Relaxed structures from a DFT study of interstitial N at the metastable form of the coincidence interface of Al-terminated θ-CuAl2(001) with Ta-terminated WC-type TaN(0001)

They can include metastable forms and reference structures, such as a clean host or a free molecule. Learned potentials proposed many of the starting structures, and made any amorphous part.

A slab (Al62Cu31N46Ta60), relaxed in r2SCAN with the first 48 atoms held:
199
Lattice="6.0007 6.0007 0 -12.0015 6.0007 0 0 0 35.87" pbc="T T F"
N 1.967 2.003 13.746
N -9.244 5.205 13.701
N -1.64 5.608 13.749
N 5.959 5.995 13.748
N -4.458 6.418 13.737
N -7.236 7.208 13.728
N -5.248 9.198 13.729
N -0.849 2.811 13.8
N -3.647 3.6 13.75
N 3.955 4.006 13.758
N -6.449 4.395 13.77
N 1.171 4.793 13.791
N 3.167 6.791 13.792
N 0.359 7.603 13.777
N -2.434 8.411 13.771
Ta -2.058 4.021 15.233
Ta -4.83 4.807 15.187
Ta -7.667 5.622 15.172
Ta -0.032 5.969 15.22
Ta -10.415 6.375 15.155
Ta -2.847 6.792 15.186
Ta 1.994 7.993 15.224
Ta -8.406 8.381 15.191
Ta -3.663 9.628 15.174
Ta -6.42 10.367 15.196
Ta -1.217 1.165 15.271
Ta 0.796 3.179 15.269
Ta 2.786 5.175 15.32
Ta -5.641 7.603 15.251
Ta -0.816 8.777 15.311
Cu -6.507 4.689 17.241
Cu -2.725 8.471 17.238
Cu -9.609 7.434 17.337
Cu -5.468 11.582 17.341
Cu -2.266 2.542 17.418
Cu -0.575 4.23 17.422
Al -4.4 3.554 17.631
Al -8.997 4.958 17.6
Al -4.42 6.395 17.588
Al -1.588 6.365 17.612
Al 1.157 6.792 17.597
Al -7.696 9.639 17.56
Al -7.13 7.01 17.697
Al -5.054 9.099 17.7
Al 0.059 1.906 17.804
Al 1.781 4.058 17.799
Al 3.898 6.176 17.794
Al -0.806 8.773 18.719
Ta -1.244 1.205 6.514
Ta 0.756 3.206 6.514
Ta -2.041 4.003 6.514
Ta -4.841 4.802 6.507
Ta 2.757 5.206 6.515
Ta -7.642 5.603 6.5
Ta -0.041 6.003 6.515
Ta -10.445 6.406 6.503
Ta -2.84 6.802 6.507
Ta -5.642 7.604 6.5
Ta 1.959 8.003 6.515
Ta -8.445 8.406 6.504
Ta -0.84 8.802 6.508
Ta -3.642 9.604 6.5
Ta -6.445 10.406 6.504
N 1.955 2.007 7.98
N -0.843 2.805 7.99
N -3.642 3.602 7.987
N 3.955 4.007 7.981
N -6.442 4.402 7.979
N 1.157 4.805 7.99
N -9.245 5.205 7.973
N -1.641 5.603 7.987
N 5.955 6.007 7.98
N -4.442 6.403 7.978
N 3.157 6.805 7.991
N -7.245 7.206 7.973
N 0.358 7.604 7.988
N -2.441 8.404 7.979
N -5.245 9.206 7.974
Ta -1.239 1.199 9.416
Ta 0.762 3.2 9.416
Ta -2.037 3.998 9.415
Ta -4.837 4.797 9.406
Ta 2.762 5.2 9.417
Ta -7.637 5.598 9.396
Ta -0.036 5.998 9.416
Ta -10.44 6.4 9.399
Ta -2.836 6.798 9.406
Ta -5.637 7.599 9.397
Ta 1.964 7.998 9.416
Ta -8.439 8.401 9.401
Ta -0.836 8.798 9.41
Ta -3.637 9.599 9.396
Ta -6.439 10.401 9.402
N -9.241 5.202 10.846
N 1.957 2.006 10.859
N -0.841 2.802 10.879
N -3.64 3.599 10.87
N 3.957 4.005 10.863
N -6.441 4.398 10.861
N 1.161 4.802 10.88
N -1.638 5.601 10.87
N 5.956 6.005 10.86
N -4.441 6.402 10.858
N 3.16 6.801 10.881
N -7.24 7.203 10.851
N 0.36 7.602 10.875
N -2.436 8.402 10.861
N -5.242 9.202 10.851
Ta -1.239 1.201 12.338
Ta 0.761 3.2 12.336
Ta -2.038 3.999 12.325
Ta -4.84 4.798 12.311
Ta 2.763 5.2 12.34
Ta -7.637 5.597 12.295
Ta -0.035 6 12.329
Ta -10.441 6.402 12.294
Ta -2.836 6.801 12.311
Ta -5.639 7.6 12.303
Ta 1.962 7.997 12.33
Ta -8.439 8.402 12.305
Ta -0.837 8.799 12.333
Ta -3.636 9.598 12.295
Ta -6.441 10.401 12.306
Cu 0.034 5.407 19.344
Cu -8.805 8.341 19.317
Cu -6.386 10.781 19.312
Cu -3.432 1.897 19.362
Cu -5.908 5.166 19.444
Cu -3.225 7.857 19.433
Al -1.916 3.864 19.845
Al -10.277 6.23 19.892
Al -1.149 1.076 20.394
Al 0.889 3.122 20.38
Al -8.315 4.262 20.612
Al -7.062 7.1 20.633
Al -5.146 9.054 20.618
Al 3.756 4.216 20.718
Al -3.856 5.787 20.745
Al -5.17 3.06 20.767
Al 1.883 6.043 20.755
Al -1.13 7.131 20.754
Cu -9.176 8.023 21.633
Cu -3.119 2.108 21.748
Cu -0.229 5.046 21.699
Cu -6.069 11.147 21.659
Cu -6.146 5.09 21.813
Cu -3.164 8.086 21.799
Al 0.81 1.158 22.837
Al -1.105 3.018 22.898
Al 1.855 4.142 22.892
Al 3.87 6.077 22.943
Al -7.053 9.054 22.893
Al -8.193 6.04 22.968
Al -2.247 6.034 23.044
Al -5.194 7.095 22.985
Al 0.785 7.152 23.037
Al -1.136 9.072 22.991
Al -4.075 10.168 22.956
Al -4.115 4.117 23.092
Cu -9.151 8.135 24.011
Cu -0.199 5.096 24.109
Cu -6.079 11.144 24.107
Cu -3.13 2.052 24.182
Cu -6.157 5.079 24.247
Cu -3.186 8.099 24.197
Al 3.851 4.245 25.102
Al 0.776 3.06 25.211
Al -10.043 6.163 25.236
Al -5.258 9.041 25.214
Al -8.215 4.142 25.333
Al -2.234 4.083 25.284
Al -7.187 7.118 25.297
Al -1.137 7.173 25.346
Al -1.066 1.093 25.365
Al -5.18 3.022 25.437
Al -4.131 6.018 25.399
Al 1.81 6.039 25.396
Cu -9.092 8.407 26.415
Cu -0.304 5.078 26.563
Cu -3.33 8.112 26.597
Cu -5.788 11.06 26.613
Cu -3.121 1.935 26.745
Cu -6.25 5.124 26.755
Al -3.863 4.146 27.541
Al -0.946 2.922 27.552
Al 1.525 4 27.735
Al 0.621 7.099 27.714
Al -1.136 8.993 27.707
Al -2.111 6.25 27.792
Al -7.804 10.11 27.801
Cu -1.117 0.581 27.885
Al -9.28 4.666 27.893
Al -10.655 7.108 27.899
Al -7.609 7.099 27.986
Al -5.421 9.057 28.043
Al -4.796 6.546 28.119
N -9.142 6.33 28.631
Al 2.74 6.203 28.771
Al -3.179 8.339 29.304

A slab (Al62Cu31N46Ta60), relaxed in r2SCAN with the first 48 atoms held:
199
Lattice="6.0007 6.0007 0 -12.0015 6.0007 0 0 0 35.87" pbc="T T F"
N 1.967 2.003 13.746
N -9.244 5.205 13.701
N -1.64 5.608 13.749
N 5.959 5.995 13.748
N -4.458 6.418 13.737
N -7.236 7.208 13.728
N -5.248 9.198 13.729
N -0.849 2.811 13.8
N -3.647 3.6 13.75
N 3.955 4.006 13.758
N -6.449 4.395 13.77
N 1.171 4.793 13.791
N 3.167 6.791 13.792
N 0.359 7.603 13.777
N -2.434 8.411 13.771
Ta -2.058 4.021 15.233
Ta -4.83 4.807 15.187
Ta -7.667 5.622 15.172
Ta -0.032 5.969 15.22
Ta -10.415 6.375 15.155
Ta -2.847 6.792 15.186
Ta 1.994 7.993 15.224
Ta -8.406 8.381 15.191
Ta -3.663 9.628 15.174
Ta -6.42 10.367 15.196
Ta -1.217 1.165 15.271
Ta 0.796 3.179 15.269
Ta 2.786 5.175 15.32
Ta -5.641 7.603 15.251
Ta -0.816 8.777 15.311
Cu -6.507 4.689 17.241
Cu -2.725 8.471 17.238
Cu -9.609 7.434 17.337
Cu -5.468 11.582 17.341
Cu -2.266 2.542 17.418
Cu -0.575 4.23 17.422
Al -4.4 3.554 17.631
Al -8.997 4.958 17.6
Al -4.42 6.395 17.588
Al -1.588 6.365 17.612
Al 1.157 6.792 17.597
Al -7.696 9.639 17.56
Al -7.13 7.01 17.697
Al -5.054 9.099 17.7
Al 0.059 1.906 17.804
Al 1.781 4.058 17.799
Al 3.898 6.176 17.794
Al -0.806 8.773 18.719
Ta -1.244 1.205 6.514
Ta 0.756 3.206 6.514
Ta -2.042 4.003 6.514
Ta -4.841 4.802 6.507
Ta 2.757 5.206 6.514
Ta -7.642 5.603 6.5
Ta -0.041 6.003 6.515
Ta -10.445 6.406 6.503
Ta -2.84 6.802 6.507
Ta -5.642 7.604 6.5
Ta 1.959 8.003 6.515
Ta -8.445 8.406 6.504
Ta -0.84 8.802 6.508
Ta -3.642 9.604 6.5
Ta -6.445 10.406 6.504
N 1.955 2.007 7.98
N -0.843 2.804 7.99
N -3.642 3.603 7.987
N 3.955 4.007 7.981
N -6.442 4.402 7.979
N 1.157 4.805 7.99
N -9.245 5.205 7.973
N -1.641 5.603 7.987
N 5.955 6.007 7.98
N -4.442 6.403 7.978
N 3.157 6.805 7.991
N -7.245 7.206 7.974
N 0.358 7.604 7.988
N -2.441 8.404 7.979
N -5.245 9.206 7.974
Ta -1.239 1.2 9.416
Ta 0.762 3.2 9.416
Ta -2.037 3.998 9.415
Ta -4.837 4.797 9.406
Ta 2.762 5.2 9.417
Ta -7.637 5.598 9.396
Ta -0.036 5.998 9.416
Ta -10.44 6.4 9.399
Ta -2.836 6.798 9.405
Ta -5.638 7.599 9.397
Ta 1.964 7.998 9.416
Ta -8.439 8.401 9.401
Ta -0.836 8.798 9.41
Ta -3.637 9.599 9.396
Ta -6.439 10.401 9.402
N -9.241 5.202 10.846
N 1.957 2.007 10.859
N -0.841 2.802 10.879
N -3.64 3.599 10.87
N 3.957 4.005 10.863
N -6.441 4.398 10.861
N 1.161 4.802 10.88
N -1.638 5.602 10.87
N 5.955 6.005 10.86
N -4.441 6.402 10.858
N 3.16 6.801 10.881
N -7.241 7.203 10.851
N 0.36 7.602 10.875
N -2.436 8.402 10.862
N -5.242 9.202 10.851
Ta -1.239 1.201 12.338
Ta 0.761 3.2 12.336
Ta -2.038 3.999 12.325
Ta -4.84 4.798 12.311
Ta 2.763 5.199 12.34
Ta -7.637 5.597 12.295
Ta -0.035 6 12.329
Ta -10.441 6.402 12.293
Ta -2.836 6.801 12.311
Ta -5.639 7.6 12.303
Ta 1.962 7.997 12.33
Ta -8.439 8.402 12.305
Ta -0.837 8.799 12.333
Ta -3.636 9.598 12.295
Ta -6.441 10.401 12.306
Cu -3.437 1.906 19.337
Cu 0.035 5.402 19.344
Cu -8.81 8.345 19.328
Cu -6.38 10.766 19.322
Cu -5.933 5.189 19.445
Cu -3.21 7.894 19.444
Al -1.932 3.888 19.86
Al -10.273 6.235 19.875
Al -1.143 1.063 20.37
Al 0.89 3.123 20.367
Al -8.302 4.273 20.616
Al -7.061 7.12 20.645
Al -5.126 9.058 20.644
Al -5.156 3.085 20.744
Al 3.766 4.207 20.743
Al -3.864 5.832 20.717
Al 1.912 6.045 20.725
Al -1.113 7.132 20.747
Cu -3.074 2.141 21.688
Cu -0.18 5.061 21.708
Cu -9.194 8.017 21.651
Cu -6.06 11.146 21.677
Cu -6.119 5.107 21.821
Cu -3.132 8.095 21.817
Al 0.802 1.141 22.886
Al -1.075 3.048 22.883
Al 1.886 4.127 22.909
Al 3.885 6.068 22.932
Al -7.053 9.037 22.927
Al -4.06 4.157 23.038
Al -8.175 6.03 22.981
Al -2.189 6.047 23.041
Al -5.155 7.12 22.993
Al 0.812 7.17 22.975
Al -1.102 9.093 22.991
Al -4.07 10.15 22.99
Cu -9.156 8.102 24.032
Cu -3.101 2.086 24.106
Cu -0.128 5.11 24.139
Cu -6.094 11.098 24.14
Cu -3.128 8.117 24.229
Cu -6.111 5.114 24.261
Al 0.76 3.034 25.225
Al -2.137 4.129 25.243
Al -10.039 6.036 25.22
Al 1.951 6.012 25.181
Al -1.074 1.091 25.287
Al -5.141 3.064 25.293
Al 3.908 4.099 25.256
Al -7.184 7.125 25.308
Al -1.071 7.171 25.304
Al -5.221 8.991 25.281
Al -8.124 4.145 25.379
Al -4.038 6.063 25.399
Cu -9.195 8.155 26.442
Cu -3.171 1.945 26.643
Cu -3.218 8.16 26.646
Cu -0.033 5.109 26.701
Cu -5.925 10.879 26.68
Cu -6.117 5.233 26.768
Al -1.113 2.915 27.508
Al -3.801 4.126 27.461
Al 0.472 7.549 27.492
Al -11.032 6.962 27.615
Al -1.992 6.207 27.748
Cu 4.56 6.419 27.7
Al -3.516 10.703 27.721
Al 1.381 3.48 27.93
Al 2.287 5.845 27.939
Al -1.227 9.367 27.935
Al -7.63 6.907 28.003
Al -7.937 9.842 27.96
Al -4.555 6.492 28.146
Al -5.424 8.987 28.389
N -7.102 8.464 28.838
Al -3.112 8.339 29.372
